Relaxed point defects in RbAg2Te2 (P21/m)

Each is one defect in a periodic cell, named by the atoms that it adds and removes. Nearby atoms may have rearranged, and its site needn't be the most stable one. Unless it was free, the lattice is the bulk crystal's, which may come from another functional.

One Ag vacancy (Ag23Rb12Te24), relaxed in r2SCAN+rVV10:
59
Lattice="-10.1078 0 0.0017 0.0617 0 -11.2748 0.1234 -15.0031 -22.5495" pbc="T T T"
Rb -3.602 -13.738 -31.112
Rb -8.641 -13.616 -31.123
Te -3.561 -11.496 -28.206
Te -6.312 -13.821 -28.103
Te -0.756 -13.718 -28.108
Ag -3.609 -13.835 -26.716
Rb -6.177 -11.222 -25.334
Rb -1.062 -11.235 -25.336
Te -8.587 -13.648 -24.163
Te -3.556 -8.776 -24.077
Te -3.538 -13.766 -23.947
Te -8.611 -8.649 -23.932
Ag -0.837 -13.68 -22.564
Ag -6.155 -13.597 -22.603
Ag -8.865 -11.292 -22.58
Ag -3.822 -11.238 -22.566
Ag -1.05 -8.705 -22.566
Ag -5.976 -8.604 -22.541
Te -1.247 -11.193 -21.083
Te -6.293 -11.127 -21.08
Rb -8.772 -8.645 -19.852
Rb -3.707 -8.768 -19.743
Ag -6.092 -11.349 -18.335
Ag -1.131 -11.208 -18.317
Ag -6.226 -6.193 -18.289
Ag -1.201 -6.09 -18.27
Te -8.673 -10.921 -16.931
Te -6.372 -8.784 -16.908
Te -1.135 -8.628 -16.895
Te -3.731 -6.434 -16.9
Te -8.786 -5.956 -16.908
Ag -3.743 -8.945 -15.608
Ag -3.776 -3.824 -15.524
Ag -8.821 -8.489 -15.406
Ag -8.81 -3.532 -15.431
Rb -6.251 -6.186 -14.025
Rb -1.207 -6.18 -14.033
Te -3.623 -3.792 -12.742
Te -8.672 -3.584 -12.677
Ag -3.934 -6.321 -11.264
Ag -9.004 -6.104 -11.267
Ag -1.068 -3.773 -11.254
Ag -3.853 -1.306 -11.273
Ag -8.886 -0.972 -11.291
Ag -6.075 -3.643 -11.245
Te -1.374 -6.218 -9.773
Te -6.414 -6.137 -9.787
Te -1.287 -1.213 -9.848
Te -6.333 -1.144 -9.812
Rb -3.766 -3.741 -8.482
Rb -8.821 -3.569 -8.519
Ag -6.118 -1.237 -7.084
Ag -1.287 -1.108 -7.116
Te -6.417 -3.662 -5.595
Te -1.216 -3.509 -5.596
Te -3.7 -1.32 -5.602
Te -8.764 -0.637 -5.558
Rb -6.263 -1.186 -2.699
Rb -1.223 -1.172 -2.682
